Relaxed structures from a DFT study of one Zn atom on free-standing monolayer h-BN with a single N vacancy

They can include metastable forms and reference structures, such as a clean host or a free molecule. Learned potentials proposed many of the starting structures, and made any amorphous part.

A slab (B36N35Zn, net moment 1 μB), relaxed in r2SCAN+rVV10:
72
Lattice="14.9964 0 0 -7.4982 12.9873 0 0 0 14" pbc="T T F"
B 1.158 0.541 5.668
B 3.723 0.692 5.747
N 1.165 2.031 5.707
N 3.71 2.129 5.712
B 2.436 2.805 5.7
B 4.964 2.866 5.725
N 2.462 4.269 5.7
N 4.971 4.311 5.71
B 1.227 5.012 5.724
B 3.717 5.021 5.698
B 6.222 5.046 5.726
N 1.242 6.464 5.715
N 3.739 6.479 5.694
N 6.233 6.496 5.709
B -0.005 7.19 5.745
B 2.491 7.2 5.704
B 4.991 7.228 5.698
B 7.481 7.225 5.723
N 0.002 8.637 5.749
N 2.504 8.65 5.717
N 5.015 8.69 5.701
N 7.492 8.679 5.709
B 1.252 9.366 5.748
B 3.754 9.389 5.727
B 6.27 9.445 5.7
B 8.743 9.387 5.745
N -6.239 10.835 5.744
N 6.305 10.933 5.709
B 7.591 11.684 5.669
N -5.022 12.942 5.745
B 6.23 0.706 5.774
B 8.729 0.715 5.83
N 6.219 2.151 5.76
N 8.72 2.159 5.839
B 7.469 2.879 5.787
N -0.02 4.282 5.784
N 7.471 4.325 5.765
N 9.971 4.326 5.836
B -1.263 5.021 5.81
B 8.722 5.049 5.785
B 11.227 5.04 5.825
N -1.256 6.466 5.774
N 8.728 6.496 5.756
N 11.233 6.482 5.787
B -2.505 7.191 5.778
B 9.984 7.209 5.769
N -2.498 8.634 5.77
N 9.99 8.653 5.763
B -3.745 9.354 5.77
B -1.247 9.358 5.766
N -3.735 10.794 5.77
N -1.246 10.803 5.773
N 1.253 10.811 5.779
N 3.762 10.833 5.789
B -4.972 11.508 5.755
B -2.493 11.523 5.773
B 0.001 11.53 5.783
B 2.501 11.54 5.815
N -2.516 12.966 5.767
N -0.015 12.975 5.792
B -0.039 2.831 5.863
B 9.968 2.883 5.886
N 12.476 4.314 5.855
B 5.01 11.575 5.865
N 2.484 12.983 5.861
B 11.223 0.722 5.974
N 11.214 2.163 5.983
B 12.467 2.877 5.972
N 12.474 0.005 6.095
N 13.714 2.152 6.094
B 13.661 0.751 6.452
Zn 14.687 0.158 8.332

A slab (B36N35Zn, net moment 1 μB), relaxed in r2SCAN+rVV10:
72
Lattice="14.9964 0 0 -7.4982 12.9873 0 0 0 14" pbc="T T F"
Zn 0.715 0.416 5.867
N 1.203 2.238 5.948
B -0.002 2.937 6.189
B 2.437 2.879 6.218
B 7.536 11.523 6.236
N -1.265 2.195 6.328
N 2.481 4.337 6.303
N -0.021 4.371 6.319
B 1.238 5.07 6.325
N 6.269 10.842 6.291
N 3.704 2.145 6.437
N 11.234 2.175 6.447
B 4.963 2.878 6.429
B 12.477 2.908 6.393
N 4.976 4.322 6.383
N 12.48 4.346 6.413
B 6.226 5.046 6.418
B -1.264 5.072 6.405
B 3.727 5.052 6.363
N 1.244 6.513 6.385
N 3.74 6.501 6.385
N 6.235 6.493 6.42
B -0.005 7.227 6.449
B 2.494 7.228 6.394
B 4.99 7.221 6.402
N 2.5 8.673 6.415
N 5 8.67 6.394
B 3.75 9.392 6.397
B 6.251 9.39 6.393
N 3.758 10.837 6.4
B 2.503 11.554 6.45
B 5.011 11.555 6.372
N 7.49 0.005 6.513
N 9.993 0.009 6.458
N 12.501 0.013 6.452
B 6.241 0.725 6.533
B 8.74 0.728 6.48
B 11.238 0.735 6.45
B 13.704 0.773 6.471
N 6.223 2.164 6.48
N 8.731 2.169 6.474
B 7.476 2.888 6.467
B 9.98 2.893 6.465
N 7.479 4.329 6.451
N 9.981 4.334 6.473
B 8.73 5.05 6.477
B 11.231 5.057 6.471
N -1.26 6.511 6.466
N 8.734 6.493 6.505
N 11.236 6.498 6.523
B -2.507 7.217 6.527
B 7.484 7.212 6.468
N -0.002 8.671 6.497
N 7.493 8.658 6.474
B 1.25 9.39 6.466
N 1.251 10.834 6.486
B 0.001 11.55 6.537
N 4.99 0 6.635
B 9.985 7.209 6.556
N -2.5 8.657 6.584
N 9.992 8.651 6.632
B -3.749 9.359 6.648
B -1.25 9.382 6.567
B 8.74 9.364 6.602
N -1.25 10.827 6.604
B 3.76 0.737 6.688
N -3.739 10.8 6.732
N 8.75 10.814 6.654
B -2.494 11.541 6.679
B -4.983 11.477 6.822
N -4.958 12.939 7.071
B 1.735 0.404 8.133

A slab (B36N35Zn, net moment 1 μB), relaxed in r2SCAN+rVV10:
72
Lattice="14.9964 0 0 -7.4982 12.9873 0 0 0 14" pbc="T T F"
Zn 7.504 12.617 5.663
B 7.502 11.474 7.573
N 6.263 10.817 7.93
N 8.742 10.817 7.927
N 7.503 8.646 8.034
B 6.259 9.375 8.047
B 8.747 9.375 8.043
B 7.503 7.207 8.123
N -1.212 2.181 8.247
B 0.005 2.941 8.234
B 12.523 2.893 8.245
N -2.485 4.34 8.221
N 2.495 4.34 8.228
N 4.995 4.326 8.244
N 7.503 4.323 8.236
N 10.012 4.325 8.237
N 0.005 4.37 8.214
B 6.25 5.044 8.218
B 8.756 5.044 8.213
B -1.247 5.081 8.214
B 1.257 5.081 8.218
B 3.749 5.057 8.228
B 11.258 5.056 8.22
N -3.744 6.502 8.204
N -1.247 6.521 8.217
N 1.257 6.521 8.222
N 3.753 6.502 8.214
N 6.252 6.488 8.171
N 8.754 6.488 8.165
B -2.5 7.237 8.214
B 0.005 7.243 8.229
B 2.51 7.237 8.222
B 5.006 7.218 8.183
B 10 7.218 8.174
N -5 8.662 8.15
N -2.503 8.681 8.225
N 2.513 8.681 8.234
N 5.01 8.663 8.159
B -3.759 9.398 8.195
B 3.769 9.398 8.204
N -3.776 10.844 8.227
N 3.786 10.844 8.233
B -5.043 11.553 8.153
B 5.052 11.553 8.156
N 2.365 0.009 8.304
N 4.952 0.013 8.313
N 7.503 0.013 8.32
N 10.055 0.013 8.313
N 12.641 0.009 8.305
B 1.073 0.746 8.337
B 3.67 0.722 8.309
B 6.229 0.724 8.313
B 8.777 0.724 8.313
B 11.336 0.722 8.308
B 13.934 0.746 8.336
N 1.222 2.181 8.25
N 3.722 2.164 8.293
N 6.242 2.165 8.298
N 8.765 2.165 8.296
N 11.285 2.164 8.288
B 2.483 2.893 8.25
B 4.986 2.881 8.28
B 7.503 2.881 8.278
B 10.02 2.881 8.275
N 0.005 8.685 8.254
B -1.251 9.403 8.26
B 1.261 9.403 8.264
N -1.257 10.845 8.296
N 1.267 10.845 8.299
B -2.522 11.558 8.288
B 0.005 11.559 8.31
B 2.531 11.558 8.292

A slab (B36N35Zn, net moment 1 μB), relaxed in r2SCAN+rVV10:
72
Lattice="14.9964 0 0 -7.4982 12.9873 0 0 0 14" pbc="T T F"
N 11.214 2.176 5.807
N 13.706 2.193 5.841
B 12.455 2.912 5.798
N 12.465 4.351 5.786
B -1.272 5.069 5.819
B 11.216 5.067 5.829
N -1.268 6.509 5.816
B -2.517 7.223 5.836
N 9.981 0.008 5.908
N 12.475 0.007 5.925
B 8.731 0.731 5.928
B 11.218 0.735 5.87
B 13.673 0.765 5.888
N 8.718 2.174 5.933
B 9.963 2.899 5.864
N 9.965 4.342 5.874
N -0.028 4.359 5.904
N 11.221 6.51 5.854
B -0.009 7.217 5.885
N -2.51 8.664 5.877
N -0.005 8.663 5.887
B -1.254 9.38 5.898
B 1.245 9.383 5.95
N 1.249 10.828 5.935
B -0.001 11.549 5.946
N 7.49 0.004 5.966
B -0.018 2.925 6.024
B 7.466 2.891 6.048
B 1.233 5.049 6.028
B 8.717 5.06 5.98
N 1.239 6.498 5.974
N 8.723 6.505 6.021
B 9.973 7.225 5.968
N 2.493 8.664 6.032
B -3.753 9.373 6.013
N -1.249 10.823 5.961
B 2.495 11.552 5.963
B 6.249 0.725 6.102
N 7.47 4.334 6.062
B 6.216 5.047 6.147
N 3.729 6.49 6.139
B 2.486 7.216 6.053
B 7.476 7.223 6.128
N 9.982 8.669 6.056
B 3.74 9.387 6.108
N 3.749 10.835 6.068
B -2.483 11.536 6.129
B 4.993 11.559 6.133
N 6.222 2.164 6.162
N 2.468 4.311 6.197
N 4.968 4.317 6.227
B 3.714 5.037 6.196
N 6.227 6.496 6.154
B 4.978 7.217 6.164
N 4.989 8.669 6.186
N 7.486 8.673 6.216
B 8.742 9.389 6.224
N -3.733 10.804 6.176
N -2.478 12.977 6.232
B 4.958 2.869 6.297
B 6.237 9.393 6.27
N 1.147 2.21 6.371
B 2.418 2.85 6.391
N 6.244 10.851 6.374
N 3.716 2.131 6.508
N -6.231 10.831 6.455
B 3.829 0.693 6.616
B -4.929 11.477 6.572
B 7.492 11.527 6.588
Zn 0.443 0.507 6.913
N -4.751 12.825 7.129
B 1.937 0.233 8.214

A slab (B36N35Zn, net moment 1 μB), relaxed in r2SCAN+rVV10:
72
Lattice="14.9964 0 0 -7.4982 12.9873 0 0 0 14" pbc="T T F"
Zn 14.71 0.172 5.668
B 13.676 0.768 7.541
N 12.492 0.018 7.903
N 13.732 2.166 7.906
B 11.242 0.735 8.035
N 11.234 2.177 8.031
B 12.487 2.89 8.038
B -0.019 2.843 8.134
B 9.988 2.896 8.134
B 5.031 11.589 8.131
N 7.504 0 8.229
N 10.003 0.008 8.153
B 6.251 0.719 8.247
B 8.75 0.727 8.19
N 8.741 2.171 8.183
B 7.49 2.891 8.233
N 0.001 4.294 8.216
N 9.992 4.338 8.187
N 12.496 4.327 8.16
B -1.242 5.033 8.2
B 8.743 5.062 8.236
B 11.247 5.052 8.196
N -3.742 6.494 8.237
N -1.235 6.479 8.24
B -2.483 7.203 8.243
N -1.224 10.815 8.249
N 1.274 10.824 8.234
N 3.784 10.845 8.211
B 0.022 11.543 8.236
B 2.522 11.553 8.193
B 1.179 0.552 8.33
B 3.745 0.704 8.266
N 1.185 2.042 8.287
N 3.731 2.141 8.295
N 6.24 2.163 8.258
B 2.456 2.816 8.298
B 4.985 2.878 8.284
N 2.483 4.281 8.296
N 4.992 4.324 8.296
N 7.492 4.337 8.253
B 1.248 5.024 8.275
B 3.738 5.033 8.301
B 6.243 5.058 8.284
N 1.263 6.476 8.287
N 3.76 6.492 8.303
N 6.254 6.509 8.297
N 8.749 6.508 8.264
B 0.017 7.202 8.265
B 2.512 7.212 8.295
B 5.012 7.24 8.301
B 7.502 7.238 8.288
B 10.005 7.221 8.254
N -2.476 8.646 8.253
N 0.023 8.649 8.265
N -4.985 8.665 8.259
N 2.525 8.662 8.284
N 5.036 8.703 8.295
N 7.513 8.692 8.298
B -3.724 9.366 8.254
B -1.226 9.37 8.255
B 1.273 9.378 8.262
B 3.775 9.402 8.272
B 8.765 9.398 8.271
B 6.291 9.459 8.298
N -6.216 10.846 8.271
N -3.713 10.806 8.254
N 6.326 10.947 8.286
B -4.95 11.52 8.263
B -2.471 11.535 8.25
B 7.614 11.696 8.332
N -5 12.954 8.267
N -2.495 12.978 8.253

A slab (B36N35Zn, net moment 1 μB), relaxed in r2SCAN+rVV10:
72
Lattice="14.9964 0 0 -7.4982 12.9873 0 0 0 14" pbc="T T F"
B 13.815 0.554 5.669
B 11.25 0.704 5.746
N 13.808 2.043 5.708
N 11.263 2.142 5.71
B 12.537 2.817 5.7
B 10.009 2.878 5.723
N 10.002 4.323 5.708
N 12.51 4.282 5.701
B -1.25 5.024 5.724
B 11.256 5.033 5.698
B 8.751 5.058 5.724
N -1.265 6.476 5.716
N 8.74 6.508 5.708
N 11.234 6.492 5.695
B -2.515 7.212 5.705
B -0.019 7.202 5.744
B 7.492 7.238 5.722
B 9.982 7.24 5.698
N -0.026 8.649 5.746
N -2.528 8.662 5.716
N 7.481 8.692 5.71
N 9.958 8.702 5.701
B -3.777 9.401 5.725
B -1.275 9.378 5.744
B 6.23 9.399 5.745
B 8.703 9.458 5.7
N 6.215 10.847 5.744
N 8.668 10.945 5.708
B 7.382 11.696 5.669
N 4.998 12.955 5.745
N 7.489 0 5.784
B 6.243 0.727 5.821
B 8.743 0.719 5.768
N 6.253 2.171 5.83
N 8.754 2.163 5.754
B 7.504 2.891 5.78
N -0.004 4.295 5.784
N 5.002 4.338 5.829
N 7.502 4.337 5.76
B 1.24 5.033 5.808
B 3.746 5.052 5.82
B 6.25 5.061 5.779
N 1.232 6.479 5.772
N 3.74 6.495 5.783
N 6.245 6.508 5.753
B 2.481 7.204 5.775
B 4.989 7.221 5.766
N 2.474 8.646 5.768
N 4.983 8.665 5.762
B 1.224 9.37 5.762
B 3.722 9.367 5.769
N -3.786 10.845 5.785
N -1.276 10.824 5.773
N 1.222 10.815 5.768
N 3.711 10.807 5.769
B -0.024 11.543 5.777
B 2.469 11.536 5.769
B 4.948 11.521 5.755
B -2.525 11.553 5.809
N 2.493 12.978 5.763
N 4.991 0.008 5.852
B 0.015 2.843 5.862
B 5.005 2.895 5.878
N 2.497 4.327 5.851
B -5.033 11.588 5.862
B 3.75 0.734 5.967
N 3.758 2.176 5.975
B 2.506 2.889 5.966
N 2.499 0.017 6.091
N 1.259 2.164 6.091
B 1.312 0.763 6.449
Zn 0.291 0.174 8.331

A slab (B36N35Zn, net moment 1 μB), relaxed in r2SCAN+rVV10:
72
Lattice="14.9964 0 0 -7.4982 12.9873 0 0 0 14" pbc="T T F"
B 13.061 0.234 5.798
N 4.751 12.827 6.882
Zn 14.551 0.506 7.104
B 11.166 0.693 7.392
B 4.928 11.478 7.438
B 7.503 11.528 7.429
N 11.277 2.131 7.499
N -1.151 2.209 7.64
B 12.575 2.85 7.614
N 6.23 10.832 7.558
N -6.246 10.852 7.646
B 10.035 2.87 7.706
B 8.757 9.393 7.743
N 8.771 2.164 7.843
N -2.471 4.311 7.8
N 10.025 4.317 7.773
B 11.279 5.037 7.802
N 8.767 6.496 7.846
B 10.016 7.217 7.837
N -4.991 8.669 7.823
N 7.508 8.674 7.791
B 6.252 9.389 7.783
N 3.731 10.805 7.828
N 2.476 12.977 7.775
B 8.745 0.725 7.904
N 7.524 4.334 7.935
B 8.777 5.047 7.851
N -3.732 6.49 7.857
B -2.489 7.216 7.939
B 7.518 7.223 7.873
N 5.011 8.668 7.94
B -3.742 9.387 7.9
N -3.751 10.834 7.948
B 2.481 11.536 7.873
B -4.995 11.559 7.886
N 7.504 0.004 8.041
B 0.015 2.925 7.979
B 7.527 2.891 7.954
B -1.236 5.049 7.963
B 6.277 5.059 8.013
N -1.241 6.498 8.012
N 6.271 6.504 7.973
B 5.02 7.225 8.022
N -2.496 8.664 7.966
B -1.248 9.383 8.046
B 3.751 9.372 7.982
N 1.246 10.822 8.036
B -2.497 11.552 8.049
N 2.518 0.007 8.095
N 5.013 0.008 8.106
B 3.776 0.735 8.145
B 6.263 0.731 8.08
B 1.321 0.765 8.129
N 6.276 2.173 8.072
B 5.031 2.899 8.137
N 5.028 4.342 8.118
N 0.026 4.36 8.088
N 3.773 6.509 8.129
B 0.006 7.217 8.098
B 2.515 7.223 8.145
N 0.002 8.662 8.099
N 2.507 8.663 8.109
B 1.251 9.38 8.091
N -1.251 10.827 8.069
B -0.002 11.549 8.057
N 1.287 2.193 8.166
N 3.78 2.176 8.199
B 2.539 2.912 8.202
N 2.529 4.351 8.202
B 1.27 5.069 8.167
B 3.778 5.067 8.158
N 1.265 6.509 8.163
